Relaxed point defects in CuY3SiSe7 (P63)

Each is one defect in a periodic cell, named by the atoms that it adds and removes. Nearby atoms may have rearranged, and its site needn't be the most stable one. Unless it was free, the lattice is the bulk crystal's, which may come from another functional.

As in place of one Se atom (AsCu4Se27Si4Y12, charge +1), relaxed in r2SCAN:
48
Lattice="5.1549 -8.9285 0 -5.1549 -8.9285 0 0 0 -12.0709" pbc="T T T"
Se 2.966 -8.067 -11.26
Cu 0.002 -0.008 -11.331
Se -3.316 -7.482 -11.231
Se 0.313 -2.336 -11.21
Y -0.541 -14.788 -11.111
Y 2.672 -10.854 -11.018
Y -2.231 -10.086 -11.046
Si 0.011 -5.966 -10.462
As 0.072 -11.339 -9.651
Se -0.266 -8.058 -9.522
Se 1.955 -5.197 -9.522
Se -1.637 -4.702 -9.506
Cu 0.015 -17.824 -8.352
Se -0.282 -15.481 -8.28
Se 3.356 -10.339 -8.181
Se -2.99 -9.813 -8.18
Y -2.618 -6.954 -7.961
Y 0.462 -3.216 -7.974
Y 2.195 -7.727 -7.945
Si 0.015 -11.978 -7.433
Se -0.015 -5.947 -6.664
Se 1.676 -13.228 -6.487
Se -1.93 -12.728 -6.498
Se 0.308 -9.857 -6.53
Cu 0.002 -0.04 -5.254
Se 3.005 -8.05 -5.165
Se -3.317 -7.522 -5.157
Se 0.31 -2.364 -5.185
Y 2.634 -10.946 -4.951
Y -2.182 -10.153 -4.991
Y -0.439 -14.67 -4.918
Si -0.018 -5.956 -4.406
Se 0.011 -11.934 -3.62
Se -0.28 -8.056 -3.565
Se 1.924 -5.179 -3.477
Se -1.684 -4.695 -3.444
Se -3.014 -9.862 -2.18
Cu 5.137 -8.936 -2.242
Se -0.288 -15.532 -2.14
Se 3.297 -10.386 -2.145
Y 2.162 -7.761 -1.997
Y -2.598 -7.046 -1.98
Y 0.437 -3.222 -1.929
Si -0.036 -11.849 -1.362
Se -0.017 -5.97 -0.639
Se 0.245 -9.753 -0.534
Se -1.949 -12.676 -0.422
Se 1.543 -13.114 -0.288
